Relaxed structures from a DFT study of these cases:
- 1,3-dimethylimidazol-2-ylidene adsorbed on bare TiN(100)
- the reaction IMe → C5H8N2* (in which its C bonds to the surface's N; IMe = 1,3-dimethylimidazol-2-ylidene) on bare TiN(100)
- the reaction IMe → C5H7N2* + H* (by C-H scission, with the H going to the surface's N; IMe = 1,3-dimethylimidazol-2-ylidene) on bare TiN(100)
- the reaction IMe → C5H7N2* + H* (by C-H scission, on the surface's metal atoms; IMe = 1,3-dimethylimidazol-2-ylidene) on bare TiN(100)

They can include metastable forms and reference structures, such as a clean host or a free molecule. Learned potentials proposed many of the starting structures, and made any amorphous part.

A slab (C5H8N54Ti52), relaxed in r2SCAN+rVV10 with the first 52 atoms held:
119
Lattice="10.77 0 0 0 10.77 0 0 0 27.5" pbc="T T F"
N 0 0 6
Ti 2.071 0.414 6
N 4.142 0.828 6
Ti 6.214 1.243 6
N 8.285 1.657 6
Ti 10.356 2.071 6
N 1.657 2.485 6
Ti 3.728 2.9 6
N 5.799 3.314 6
Ti 7.87 3.728 6
N 9.942 4.142 6
Ti 1.243 4.557 6
N 3.314 4.971 6
Ti 5.385 5.385 6
N 7.456 5.799 6
Ti 9.527 6.214 6
N 0.828 6.628 6
Ti 2.9 7.042 6
N 4.971 7.456 6
Ti 7.042 7.87 6
N 9.113 8.285 6
Ti 0.414 8.699 6
N 2.485 9.113 6
Ti 4.557 9.527 6
N 6.628 9.942 6
Ti 8.699 10.356 6
Ti 0 0 8.112
N 2.071 0.414 8.112
Ti 4.142 0.828 8.112
N 6.214 1.243 8.112
Ti 8.285 1.657 8.112
N 10.356 2.071 8.112
Ti 1.657 2.485 8.112
N 3.728 2.9 8.112
Ti 5.799 3.314 8.112
N 7.87 3.728 8.112
Ti 9.942 4.142 8.112
N 1.243 4.557 8.112
Ti 3.314 4.971 8.112
N 5.385 5.385 8.112
Ti 7.456 5.799 8.112
N 9.527 6.214 8.112
Ti 0.828 6.628 8.112
N 2.9 7.042 8.112
Ti 4.971 7.456 8.112
N 7.042 7.87 8.112
Ti 9.113 8.285 8.112
N 0.414 8.699 8.112
Ti 2.485 9.113 8.112
N 4.557 9.527 8.112
Ti 6.628 9.942 8.112
N 8.699 10.356 8.112
N -0.001 0 10.239
Ti 2.07 0.418 10.223
N 4.143 0.832 10.248
Ti 6.213 1.269 10.245
N 8.281 1.659 10.229
Ti 10.345 2.071 10.228
N 1.66 2.486 10.241
Ti 3.754 2.908 10.244
N 5.799 3.313 10.249
Ti 7.843 3.72 10.243
N 9.939 4.141 10.24
Ti 1.255 4.556 10.227
N 3.318 4.97 10.229
Ti 5.386 5.358 10.245
N 7.456 5.796 10.248
Ti 9.529 6.211 10.222
N 0.829 6.626 10.239
Ti 2.903 7.038 10.231
N 4.973 7.452 10.238
Ti 7.042 7.866 10.22
N 9.112 8.285 10.241
Ti 0.415 8.698 10.225
N 2.487 9.114 10.24
Ti 4.557 9.532 10.22
N 6.626 9.945 10.239
Ti 8.696 10.36 10.23
Ti 4.138 0.821 12.242
Ti 8.288 1.657 12.231
Ti 1.649 2.478 12.229
Ti 9.949 4.15 12.228
Ti 3.311 4.972 12.231
Ti 7.461 5.805 12.241
Ti 0.827 6.632 12.233
Ti 4.974 7.465 12.227
Ti 9.112 8.283 12.235
Ti 2.487 9.113 12.235
Ti 6.626 9.934 12.226
Ti 0.002 10.765 12.234
N 2.068 0.411 12.394
N 6.215 1.224 12.382
N 10.356 2.071 12.398
N 3.71 2.893 12.383
Ti 5.799 3.314 12.398
N 7.889 3.735 12.383
N 1.242 4.556 12.398
N 5.384 5.404 12.382
N 9.53 6.216 12.395
N 2.901 7.045 12.399
N 7.043 7.871 12.394
N 0.415 8.699 12.394
N 4.556 9.526 12.393
N 8.699 10.352 12.398
H 7.533 1.069 14.584
H 8.532 2.566 14.588
H 3.058 4.061 14.59
H 4.065 5.552 14.578
C 5.797 3.312 14.703
C 7.843 1.942 15.165
C 3.751 4.683 15.163
N 6.681 2.718 15.558
N 4.911 3.904 15.557
H 8.356 1.597 16.06
H 3.242 5.036 16.057
C 6.354 2.931 16.88
C 5.231 3.684 16.879
H 6.94 2.535 17.69
H 4.642 4.077 17.689

A slab (C5H8N54Ti52), relaxed in r2SCAN+rVV10 with the first 52 atoms held:
119
Lattice="10.77 0 0 0 10.77 0 0 0 27.5" pbc="T T F"
N 0 0 6
Ti 2.071 0.414 6
N 4.142 0.828 6
Ti 6.214 1.243 6
N 8.285 1.657 6
Ti 10.356 2.071 6
N 1.657 2.485 6
Ti 3.728 2.9 6
N 5.799 3.314 6
Ti 7.87 3.728 6
N 9.942 4.142 6
Ti 1.243 4.557 6
N 3.314 4.971 6
Ti 5.385 5.385 6
N 7.456 5.799 6
Ti 9.527 6.214 6
N 0.828 6.628 6
Ti 2.9 7.042 6
N 4.971 7.456 6
Ti 7.042 7.87 6
N 9.113 8.285 6
Ti 0.414 8.699 6
N 2.485 9.113 6
Ti 4.557 9.527 6
N 6.628 9.942 6
Ti 8.699 10.356 6
Ti 0 0 8.112
N 2.071 0.414 8.112
Ti 4.142 0.828 8.112
N 6.214 1.243 8.112
Ti 8.285 1.657 8.112
N 10.356 2.071 8.112
Ti 1.657 2.485 8.112
N 3.728 2.9 8.112
Ti 5.799 3.314 8.112
N 7.87 3.728 8.112
Ti 9.942 4.142 8.112
N 1.243 4.557 8.112
Ti 3.314 4.971 8.112
N 5.385 5.385 8.112
Ti 7.456 5.799 8.112
N 9.527 6.214 8.112
Ti 0.828 6.628 8.112
N 2.9 7.042 8.112
Ti 4.971 7.456 8.112
N 7.042 7.87 8.112
Ti 9.113 8.285 8.112
N 0.414 8.699 8.112
Ti 2.485 9.113 8.112
N 4.557 9.527 8.112
Ti 6.628 9.942 8.112
N 8.699 10.356 8.112
Ti 2.059 0.391 10.248
N 4.14 0.827 10.238
Ti 6.217 1.246 10.212
N 8.288 1.655 10.238
Ti 10.361 2.063 10.227
N 1.661 2.486 10.237
Ti 3.733 2.896 10.211
N 5.801 3.313 10.233
Ti 7.87 3.729 10.214
N 9.942 4.144 10.237
Ti 1.243 4.567 10.223
N 3.315 4.972 10.238
Ti 5.386 5.381 10.214
N 7.459 5.801 10.238
Ti 9.538 6.235 10.244
N 4.966 7.455 10.237
Ti 7.036 7.87 10.198
Ti 0.405 8.697 10.213
N 2.479 9.111 10.242
Ti 4.542 9.526 10.237
N 6.627 9.943 10.24
Ti 8.72 10.344 10.243
N 0.827 6.63 10.251
Ti 2.88 7.056 10.251
N 9.109 8.286 10.255
N 0.002 10.767 10.251
Ti 4.149 0.847 12.23
Ti 8.269 1.66 12.229
Ti 1.671 2.512 12.231
Ti 5.803 3.313 12.228
Ti 9.932 4.119 12.23
Ti 3.339 4.966 12.231
Ti 7.45 5.78 12.228
Ti 4.988 7.444 12.227
Ti 6.6 9.953 12.231
Ti 0.008 0.117 12.293
Ti 0.865 6.519 12.293
Ti 9.008 8.273 12.309
Ti 2.589 9.126 12.275
N 2.089 0.435 12.371
N 6.216 1.25 12.389
N 10.353 2.084 12.423
N 3.739 2.901 12.388
N 7.866 3.729 12.388
N 1.254 4.546 12.421
N 5.389 5.378 12.391
N 9.522 6.195 12.371
N 2.921 7.028 12.373
N 7.034 7.864 12.4
N 0.404 8.699 12.37
N 4.571 9.534 12.424
N 8.685 10.371 12.371
C 10.601 8.585 13.708
N 0.663 7.529 14.373
N 0.196 9.878 14.375
C 1.789 8.287 14.842
C 1.525 9.609 14.846
H 9.898 6.274 15.002
H 9.068 10.458 14.998
H 2.684 7.788 15.185
H 2.159 10.411 15.192
C 0.016 6.736 15.431
C 10.065 10.369 15.429
H 10.407 0.582 15.758
H 0.706 5.957 15.761
H 10.504 7.35 16.291
H 10.036 9.695 16.29

A slab (C5H8N54Ti52), relaxed in r2SCAN+rVV10 with the first 52 atoms held:
119
Lattice="10.77 0 0 0 10.77 0 0 0 27.5" pbc="T T F"
N 0 0 6
Ti 2.071 0.414 6
N 4.142 0.828 6
Ti 6.214 1.243 6
N 8.285 1.657 6
Ti 10.356 2.071 6
N 1.657 2.485 6
Ti 3.728 2.9 6
N 5.799 3.314 6
Ti 7.87 3.728 6
N 9.942 4.142 6
Ti 1.243 4.557 6
N 3.314 4.971 6
Ti 5.385 5.385 6
N 7.456 5.799 6
Ti 9.527 6.214 6
N 0.828 6.628 6
Ti 2.9 7.042 6
N 4.971 7.456 6
Ti 7.042 7.87 6
N 9.113 8.285 6
Ti 0.414 8.699 6
N 2.485 9.113 6
Ti 4.557 9.527 6
N 6.628 9.942 6
Ti 8.699 10.356 6
Ti 0 0 8.112
N 2.071 0.414 8.112
Ti 4.142 0.828 8.112
N 6.214 1.243 8.112
Ti 8.285 1.657 8.112
N 10.356 2.071 8.112
Ti 1.657 2.485 8.112
N 3.728 2.9 8.112
Ti 5.799 3.314 8.112
N 7.87 3.728 8.112
Ti 9.942 4.142 8.112
N 1.243 4.557 8.112
Ti 3.314 4.971 8.112
N 5.385 5.385 8.112
Ti 7.456 5.799 8.112
N 9.527 6.214 8.112
Ti 0.828 6.628 8.112
N 2.9 7.042 8.112
Ti 4.971 7.456 8.112
N 7.042 7.87 8.112
Ti 9.113 8.285 8.112
N 0.414 8.699 8.112
Ti 2.485 9.113 8.112
N 4.557 9.527 8.112
Ti 6.628 9.942 8.112
N 8.699 10.356 8.112
N 0 0.001 10.241
Ti 2.075 0.417 10.231
N 4.143 0.831 10.229
Ti 6.204 1.269 10.243
N 8.281 1.658 10.248
Ti 10.351 2.071 10.22
N 1.661 2.488 10.239
Ti 3.755 2.9 10.245
N 5.799 3.314 10.249
Ti 7.844 3.728 10.244
N 9.938 4.141 10.239
Ti 1.248 4.557 10.22
N 3.317 4.97 10.248
Ti 5.394 5.358 10.244
N 7.455 5.796 10.229
Ti 9.523 6.211 10.23
N 0.829 6.627 10.24
Ti 2.902 7.043 10.223
N 4.971 7.453 10.24
Ti 7.041 7.861 10.227
N 9.112 8.284 10.239
Ti 0.414 8.699 10.225
N 2.486 9.114 10.239
Ti 4.557 9.538 10.227
N 6.627 9.944 10.241
Ti 8.696 10.354 10.223
Ti 0.001 0.001 12.236
Ti 4.139 0.827 12.232
Ti 8.291 1.652 12.241
Ti 1.648 2.489 12.226
Ti 9.949 4.14 12.227
Ti 3.308 4.975 12.242
Ti 7.456 5.803 12.231
Ti 0.828 6.626 12.235
Ti 4.964 7.463 12.228
Ti 9.116 8.287 12.233
Ti 2.482 9.111 12.234
Ti 6.633 9.934 12.229
N 2.068 0.415 12.399
N 6.221 1.224 12.383
N 10.357 2.071 12.393
N 3.71 2.899 12.381
Ti 5.802 3.313 12.398
N 7.889 3.729 12.382
N 1.242 4.558 12.394
N 5.379 5.403 12.382
N 9.53 6.214 12.398
N 2.897 7.045 12.394
N 7.041 7.872 12.399
N 0.414 8.699 12.394
N 4.556 9.526 12.398
N 8.701 10.353 12.395
H 5.058 0.652 14.549
H 7.973 5.031 14.55
H 3.502 1.554 14.612
H 6.544 6.122 14.624
C 5.774 3.334 14.702
C 4.41 1.286 15.16
C 7.14 5.382 15.165
N 5.136 2.479 15.555
N 6.317 4.252 15.556
H 4.128 0.73 16.052
H 7.548 5.849 16.059
C 5.268 2.858 16.874
C 6.017 3.983 16.874
H 4.829 2.3 17.682
H 6.364 4.602 17.683

A slab (C5H8N54Ti52), relaxed in r2SCAN+rVV10 with the first 52 atoms held:
119
Lattice="10.77 0 0 0 10.77 0 0 0 27.5" pbc="T T F"
N 0 0 6
Ti 2.071 0.414 6
N 4.142 0.828 6
Ti 6.214 1.243 6
N 8.285 1.657 6
Ti 10.356 2.071 6
N 1.657 2.485 6
Ti 3.728 2.9 6
N 5.799 3.314 6
Ti 7.87 3.728 6
N 9.942 4.142 6
Ti 1.243 4.557 6
N 3.314 4.971 6
Ti 5.385 5.385 6
N 7.456 5.799 6
Ti 9.527 6.214 6
N 0.828 6.628 6
Ti 2.9 7.042 6
N 4.971 7.456 6
Ti 7.042 7.87 6
N 9.113 8.285 6
Ti 0.414 8.699 6
N 2.485 9.113 6
Ti 4.557 9.527 6
N 6.628 9.942 6
Ti 8.699 10.356 6
Ti 0 0 8.112
N 2.071 0.414 8.112
Ti 4.142 0.828 8.112
N 6.214 1.243 8.112
Ti 8.285 1.657 8.112
N 10.356 2.071 8.112
Ti 1.657 2.485 8.112
N 3.728 2.9 8.112
Ti 5.799 3.314 8.112
N 7.87 3.728 8.112
Ti 9.942 4.142 8.112
N 1.243 4.557 8.112
Ti 3.314 4.971 8.112
N 5.385 5.385 8.112
Ti 7.456 5.799 8.112
N 9.527 6.214 8.112
Ti 0.828 6.628 8.112
N 2.9 7.042 8.112
Ti 4.971 7.456 8.112
N 7.042 7.87 8.112
Ti 9.113 8.285 8.112
N 0.414 8.699 8.112
Ti 2.485 9.113 8.112
N 4.557 9.527 8.112
Ti 6.628 9.942 8.112
N 8.699 10.356 8.112
Ti 2.067 0.414 10.214
N 4.141 0.833 10.236
Ti 6.213 1.257 10.237
N 8.283 1.659 10.238
Ti 10.352 2.067 10.211
N 1.658 2.485 10.238
N 5.797 3.321 10.242
Ti 7.848 3.741 10.248
N 9.942 4.138 10.237
Ti 1.253 4.556 10.223
Ti 5.383 5.395 10.213
Ti 9.519 6.209 10.227
N 0.83 6.627 10.238
Ti 2.921 7.031 10.244
Ti 7.03 7.849 10.242
N 9.111 8.281 10.238
Ti 0.415 8.7 10.214
N 2.487 9.111 10.238
Ti 4.556 9.534 10.197
N 6.629 9.942 10.24
Ti 8.702 10.352 10.213
N -0.001 10.768 10.233
Ti 3.742 2.92 10.251
N 3.317 4.972 10.251
N 7.453 5.798 10.251
N 4.972 7.461 10.255
Ti 4.131 0.811 12.227
Ti 8.303 1.651 12.23
Ti 1.653 2.461 12.23
Ti 9.969 4.128 12.231
Ti 0.805 6.638 12.23
Ti 9.117 8.3 12.229
Ti 2.466 9.119 12.228
Ti 6.639 9.97 12.231
Ti 0 10.767 12.228
Ti 5.812 3.211 12.275
Ti 3.205 4.934 12.293
Ti 7.573 5.791 12.292
Ti 4.959 7.562 12.309
N 2.064 0.41 12.391
N 6.22 1.228 12.424
N 10.357 2.06 12.388
N 3.715 2.878 12.373
N 7.892 3.711 12.371
N 1.232 4.545 12.421
N 5.385 5.396 12.37
N 9.54 6.217 12.423
N 2.881 7.048 12.371
N 7.057 7.884 12.371
N 0.415 8.704 12.388
N 4.55 9.535 12.4
N 8.706 10.353 12.389
C 5.271 5.968 13.708
N 4.216 5.137 14.373
N 6.564 5.603 14.375
C 4.973 4.01 14.841
C 6.295 4.275 14.846
H 2.96 6.671 15.006
H 7.145 7.501 14.994
H 4.474 3.115 15.184
H 7.097 3.64 15.193
C 3.424 5.782 15.432
C 7.057 6.506 15.427
H 2.646 5.092 15.764
H 8.041 6.165 15.755
H 4.04 6.064 16.291
H 6.384 6.536 16.29

A slab (C5H8N54Ti52), relaxed in r2SCAN+rVV10 with the first 52 atoms held:
119
Lattice="10.77 0 0 0 10.77 0 0 0 27.5" pbc="T T F"
N 0 0 6
Ti 2.071 0.414 6
N 4.142 0.828 6
Ti 6.214 1.243 6
N 8.285 1.657 6
Ti 10.356 2.071 6
N 1.657 2.485 6
Ti 3.728 2.9 6
N 5.799 3.314 6
Ti 7.87 3.728 6
N 9.942 4.142 6
Ti 1.243 4.557 6
N 3.314 4.971 6
Ti 5.385 5.385 6
N 7.456 5.799 6
Ti 9.527 6.214 6
N 0.828 6.628 6
Ti 2.9 7.042 6
N 4.971 7.456 6
Ti 7.042 7.87 6
N 9.113 8.285 6
Ti 0.414 8.699 6
N 2.485 9.113 6
Ti 4.557 9.527 6
N 6.628 9.942 6
Ti 8.699 10.356 6
Ti 0 0 8.112
N 2.071 0.414 8.112
Ti 4.142 0.828 8.112
N 6.214 1.243 8.112
Ti 8.285 1.657 8.112
N 10.356 2.071 8.112
Ti 1.657 2.485 8.112
N 3.728 2.9 8.112
Ti 5.799 3.314 8.112
N 7.87 3.728 8.112
Ti 9.942 4.142 8.112
N 1.243 4.557 8.112
Ti 3.314 4.971 8.112
N 5.385 5.385 8.112
Ti 7.456 5.799 8.112
N 9.527 6.214 8.112
Ti 0.828 6.628 8.112
N 2.9 7.042 8.112
Ti 4.971 7.456 8.112
N 7.042 7.87 8.112
Ti 9.113 8.285 8.112
N 0.414 8.699 8.112
Ti 2.485 9.113 8.112
N 4.557 9.527 8.112
Ti 6.628 9.942 8.112
N 8.699 10.356 8.112
N 0 0.001 10.241
Ti 2.075 0.417 10.231
N 4.143 0.831 10.229
Ti 6.205 1.269 10.243
N 8.281 1.658 10.248
Ti 10.351 2.071 10.22
N 1.661 2.487 10.239
Ti 3.754 2.9 10.244
N 5.799 3.314 10.249
Ti 7.844 3.728 10.244
N 9.938 4.14 10.238
Ti 1.248 4.557 10.22
N 3.317 4.97 10.248
Ti 5.394 5.359 10.243
N 7.456 5.796 10.229
Ti 9.524 6.211 10.23
N 0.829 6.627 10.241
Ti 2.902 7.043 10.223
N 4.971 7.453 10.241
Ti 7.042 7.86 10.227
N 9.112 8.284 10.239
Ti 0.414 8.699 10.226
N 2.486 9.114 10.239
Ti 4.557 9.538 10.227
N 6.627 9.945 10.24
Ti 8.696 10.355 10.223
Ti 0 0.002 12.235
Ti 4.141 0.826 12.232
Ti 8.291 1.653 12.241
Ti 1.649 2.488 12.227
Ti 9.95 4.139 12.226
Ti 3.307 4.976 12.242
Ti 7.459 5.801 12.231
Ti 0.828 6.627 12.235
Ti 4.965 7.464 12.228
Ti 9.116 8.287 12.233
Ti 2.482 9.111 12.234
Ti 6.634 9.934 12.228
N 2.068 0.415 12.399
N 6.221 1.224 12.381
N 10.357 2.071 12.394
N 3.709 2.898 12.383
Ti 5.798 3.315 12.397
N 7.889 3.73 12.381
N 1.242 4.557 12.393
N 5.378 5.404 12.382
N 9.531 6.213 12.399
N 2.897 7.045 12.395
N 7.042 7.871 12.398
N 0.414 8.699 12.394
N 4.557 9.526 12.398
N 8.702 10.353 12.394
H 6.55 6.008 14.542
H 5.068 0.568 14.569
H 3.578 1.576 14.603
H 8.083 5.068 14.626
C 5.815 3.307 14.702
C 4.458 1.253 15.165
C 7.176 5.359 15.161
N 5.247 2.406 15.558
N 6.421 4.184 15.556
H 4.126 0.731 16.06
H 7.461 5.912 16.054
C 5.496 2.71 16.879
C 6.242 3.838 16.878
H 5.124 2.109 17.689
H 6.653 4.415 17.687

A slab (C5H8N54Ti52), relaxed in r2SCAN+rVV10 with the first 52 atoms held:
119
Lattice="10.77 0 0 0 10.77 0 0 0 27.5" pbc="T T F"
N 0 0 6
Ti 2.071 0.414 6
N 4.142 0.828 6
Ti 6.214 1.243 6
N 8.285 1.657 6
Ti 10.356 2.071 6
N 1.657 2.485 6
Ti 3.728 2.9 6
N 5.799 3.314 6
Ti 7.87 3.728 6
N 9.942 4.142 6
Ti 1.243 4.557 6
N 3.314 4.971 6
Ti 5.385 5.385 6
N 7.456 5.799 6
Ti 9.527 6.214 6
N 0.828 6.628 6
Ti 2.9 7.042 6
N 4.971 7.456 6
Ti 7.042 7.87 6
N 9.113 8.285 6
Ti 0.414 8.699 6
N 2.485 9.113 6
Ti 4.557 9.527 6
N 6.628 9.942 6
Ti 8.699 10.356 6
Ti 0 0 8.112
N 2.071 0.414 8.112
Ti 4.142 0.828 8.112
N 6.214 1.243 8.112
Ti 8.285 1.657 8.112
N 10.356 2.071 8.112
Ti 1.657 2.485 8.112
N 3.728 2.9 8.112
Ti 5.799 3.314 8.112
N 7.87 3.728 8.112
Ti 9.942 4.142 8.112
N 1.243 4.557 8.112
Ti 3.314 4.971 8.112
N 5.385 5.385 8.112
Ti 7.456 5.799 8.112
N 9.527 6.214 8.112
Ti 0.828 6.628 8.112
N 2.9 7.042 8.112
Ti 4.971 7.456 8.112
N 7.042 7.87 8.112
Ti 9.113 8.285 8.112
N 0.414 8.699 8.112
Ti 2.485 9.113 8.112
N 4.557 9.527 8.112
Ti 6.628 9.942 8.112
N 8.699 10.356 8.112
Ti 2.076 0.414 10.22
N 4.146 0.828 10.248
Ti 6.223 1.217 10.243
N 8.284 1.654 10.23
Ti 10.352 2.069 10.231
N 1.658 2.484 10.241
Ti 3.731 2.901 10.223
N 5.8 3.311 10.241
Ti 7.87 3.718 10.227
N 9.941 4.141 10.239
Ti 1.243 4.557 10.225
N 3.315 4.972 10.239
Ti 5.386 5.395 10.227
N 7.456 5.802 10.24
Ti 9.525 6.212 10.223
N 0.828 6.629 10.24
Ti 2.904 7.044 10.23
N 4.972 7.459 10.229
Ti 7.034 7.897 10.244
N 9.11 8.285 10.248
Ti 0.41 8.698 10.22
N 2.49 9.115 10.238
Ti 4.583 9.528 10.244
N 6.628 9.941 10.249
Ti 8.672 10.355 10.244
N 10.766 10.768 10.239
Ti 4.136 0.834 12.241
Ti 8.287 1.658 12.232
Ti 1.657 2.484 12.235
Ti 5.794 3.321 12.229
Ti 9.945 4.144 12.234
Ti 3.311 4.969 12.234
Ti 7.463 5.793 12.228
Ti 0.829 6.628 12.234
Ti 4.971 7.453 12.232
Ti 9.12 8.28 12.241
Ti 2.478 9.115 12.226
Ti 0.009 10.767 12.226
N 2.07 0.415 12.393
N 6.206 1.261 12.383
N 10.36 2.07 12.399
N 3.726 2.903 12.394
N 7.871 3.729 12.398
N 1.243 4.556 12.394
N 5.386 5.384 12.399
N 9.53 6.21 12.394
N 2.897 7.042 12.398
N 7.049 7.852 12.383
N 0.416 8.698 12.393
N 4.538 9.526 12.382
Ti 6.625 9.942 12.398
N 8.718 10.357 12.382
H 8.915 0.91 14.616
H 7.381 1.849 14.563
H 5.861 7.163 14.607
H 4.412 8.229 14.563
C 6.637 9.928 14.705
C 8.016 1.196 15.168
C 5.259 7.887 15.163
N 7.267 0.016 15.56
N 6.073 9.022 15.557
H 8.313 1.739 16.063
H 4.872 7.402 16.057
C 6.348 9.304 16.878
C 7.105 10.424 16.88
H 7.536 0.216 17.689
H 5.983 8.696 17.686

A slab (C5H8N54Ti52), relaxed in r2SCAN+rVV10 with the first 52 atoms held:
119
Lattice="10.77 0 0 0 10.77 0 0 0 27.5" pbc="T T F"
N 0 0 6
Ti 2.071 0.414 6
N 4.142 0.828 6
Ti 6.214 1.243 6
N 8.285 1.657 6
Ti 10.356 2.071 6
N 1.657 2.485 6
Ti 3.728 2.9 6
N 5.799 3.314 6
Ti 7.87 3.728 6
N 9.942 4.142 6
Ti 1.243 4.557 6
N 3.314 4.971 6
Ti 5.385 5.385 6
N 7.456 5.799 6
Ti 9.527 6.214 6
N 0.828 6.628 6
Ti 2.9 7.042 6
N 4.971 7.456 6
Ti 7.042 7.87 6
N 9.113 8.285 6
Ti 0.414 8.699 6
N 2.485 9.113 6
Ti 4.557 9.527 6
N 6.628 9.942 6
Ti 8.699 10.356 6
Ti 0 0 8.112
N 2.071 0.414 8.112
Ti 4.142 0.828 8.112
N 6.214 1.243 8.112
Ti 8.285 1.657 8.112
N 10.356 2.071 8.112
Ti 1.657 2.485 8.112
N 3.728 2.9 8.112
Ti 5.799 3.314 8.112
N 7.87 3.728 8.112
Ti 9.942 4.142 8.112
N 1.243 4.557 8.112
Ti 3.314 4.971 8.112
N 5.385 5.385 8.112
Ti 7.456 5.799 8.112
N 9.527 6.214 8.112
Ti 0.828 6.628 8.112
N 2.9 7.042 8.112
Ti 4.971 7.456 8.112
N 7.042 7.87 8.112
Ti 9.113 8.285 8.112
N 0.414 8.699 8.112
Ti 2.485 9.113 8.112
N 4.557 9.527 8.112
Ti 6.628 9.942 8.112
N 8.699 10.356 8.112
N 0.005 0.005 10.246
Ti 2.09 0.451 10.235
Ti 6.176 1.264 10.233
N 8.283 1.658 10.245
Ti 10.385 2.076 10.223
N 1.661 2.487 10.24
Ti 3.725 2.873 10.249
N 5.793 3.31 10.243
Ti 7.852 3.724 10.238
N 9.941 4.139 10.241
Ti 1.256 4.525 10.226
Ti 5.39 5.351 10.238
N 7.456 5.795 10.237
Ti 9.528 6.211 10.231
N 0.831 6.623 10.24
Ti 2.901 7.04 10.226
N 4.969 7.455 10.241
Ti 7.04 7.862 10.228
N 9.113 8.286 10.239
Ti 0.416 8.707 10.227
N 2.485 9.122 10.245
Ti 4.55 9.558 10.226
N 6.624 9.946 10.241
Ti 8.695 10.358 10.227
N 4.141 0.831 10.25
N 3.317 4.963 10.25
Ti 10.767 0.002 12.239
Ti 8.286 1.654 12.231
Ti 9.948 4.14 12.234
Ti 3.309 4.969 12.246
Ti 7.455 5.797 12.236
Ti 0.83 6.633 12.23
Ti 4.967 7.454 12.226
Ti 9.115 8.286 12.234
Ti 2.487 9.114 12.235
Ti 6.629 9.938 12.231
N 6.234 1.226 12.336
N 3.714 2.907 12.342
N 2.065 0.405 12.369
Ti 4.152 0.838 12.446
N 10.344 2.069 12.356
Ti 5.808 3.311 12.389
N 7.885 3.727 12.382
N 1.238 4.573 12.357
N 5.381 5.396 12.381
N 9.529 6.214 12.395
N 2.898 7.044 12.391
N 7.041 7.868 12.394
N 0.414 8.701 12.39
N 4.559 9.516 12.371
N 8.699 10.354 12.392
Ti 1.644 2.49 12.461
H 1.582 2.542 14.225
C 4.313 0.954 14.641
C 5.648 3.101 14.602
H 7.814 4.862 14.846
H 6.325 5.852 14.849
H 4.822 0.059 15.022
H 3.288 0.948 15.023
N 4.984 2.111 15.251
C 6.902 5.104 15.399
N 6.112 3.906 15.6
H 7.18 5.513 16.368
C 5.029 2.305 16.615
C 5.741 3.435 16.84
H 4.548 1.625 17.295
H 6.012 3.937 17.753

A slab (C5H8N54Ti52), relaxed in r2SCAN+rVV10 with the first 52 atoms held:
119
Lattice="10.77 0 0 0 10.77 0 0 0 27.5" pbc="T T F"
N 0 0 6
Ti 2.071 0.414 6
N 4.142 0.828 6
Ti 6.214 1.243 6
N 8.285 1.657 6
Ti 10.356 2.071 6
N 1.657 2.485 6
Ti 3.728 2.9 6
N 5.799 3.314 6
Ti 7.87 3.728 6
N 9.942 4.142 6
Ti 1.243 4.557 6
N 3.314 4.971 6
Ti 5.385 5.385 6
N 7.456 5.799 6
Ti 9.527 6.214 6
N 0.828 6.628 6
Ti 2.9 7.042 6
N 4.971 7.456 6
Ti 7.042 7.87 6
N 9.113 8.285 6
Ti 0.414 8.699 6
N 2.485 9.113 6
Ti 4.557 9.527 6
N 6.628 9.942 6
Ti 8.699 10.356 6
Ti 0 0 8.112
N 2.071 0.414 8.112
Ti 4.142 0.828 8.112
N 6.214 1.243 8.112
Ti 8.285 1.657 8.112
N 10.356 2.071 8.112
Ti 1.657 2.485 8.112
N 3.728 2.9 8.112
Ti 5.799 3.314 8.112
N 7.87 3.728 8.112
Ti 9.942 4.142 8.112
N 1.243 4.557 8.112
Ti 3.314 4.971 8.112
N 5.385 5.385 8.112
Ti 7.456 5.799 8.112
N 9.527 6.214 8.112
Ti 0.828 6.628 8.112
N 2.9 7.042 8.112
Ti 4.971 7.456 8.112
N 7.042 7.87 8.112
Ti 9.113 8.285 8.112
N 0.414 8.699 8.112
Ti 2.485 9.113 8.112
N 4.557 9.527 8.112
Ti 6.628 9.942 8.112
N 8.699 10.356 8.112
N 0 0.001 10.241
Ti 2.075 0.416 10.23
N 4.143 0.832 10.229
Ti 6.205 1.269 10.243
N 8.281 1.658 10.247
Ti 10.351 2.071 10.22
N 1.661 2.487 10.238
Ti 3.755 2.901 10.244
N 5.799 3.314 10.249
Ti 7.844 3.727 10.243
N 9.938 4.14 10.239
Ti 1.248 4.557 10.22
N 3.317 4.97 10.248
Ti 5.394 5.359 10.244
N 7.455 5.796 10.229
Ti 9.524 6.211 10.231
N 0.829 6.627 10.24
Ti 2.903 7.043 10.223
N 4.972 7.453 10.241
Ti 7.042 7.86 10.227
N 9.112 8.284 10.24
Ti 0.414 8.699 10.225
N 2.486 9.114 10.239
Ti 4.556 9.538 10.227
N 6.627 9.944 10.241
Ti 8.696 10.355 10.223
Ti 0.001 0.002 12.235
Ti 4.14 0.827 12.231
Ti 8.291 1.652 12.241
Ti 1.649 2.488 12.226
Ti 9.95 4.14 12.227
Ti 3.309 4.975 12.242
Ti 7.457 5.802 12.23
Ti 0.828 6.626 12.235
Ti 4.965 7.463 12.229
Ti 9.117 8.287 12.234
Ti 2.482 9.111 12.233
Ti 6.633 9.934 12.229
N 2.068 0.415 12.398
N 6.221 1.224 12.383
N 10.357 2.07 12.394
N 3.709 2.898 12.381
Ti 5.801 3.313 12.399
N 7.889 3.729 12.382
N 1.242 4.557 12.393
N 5.379 5.404 12.383
N 9.531 6.213 12.399
N 2.897 7.045 12.394
N 7.041 7.872 12.398
N 0.414 8.699 12.394
N 4.556 9.526 12.398
N 8.702 10.353 12.394
H 5.057 0.597 14.575
H 3.538 1.561 14.592
H 8.029 5.02 14.578
H 6.564 6.065 14.605
C 5.793 3.314 14.704
C 4.423 1.267 15.162
C 7.172 5.352 15.17
N 5.18 2.44 15.557
N 6.369 4.208 15.56
H 4.099 0.738 16.056
H 7.543 5.846 16.065
C 5.366 2.782 16.879
C 6.121 3.904 16.881
H 4.956 2.204 17.688
H 6.498 4.501 17.692
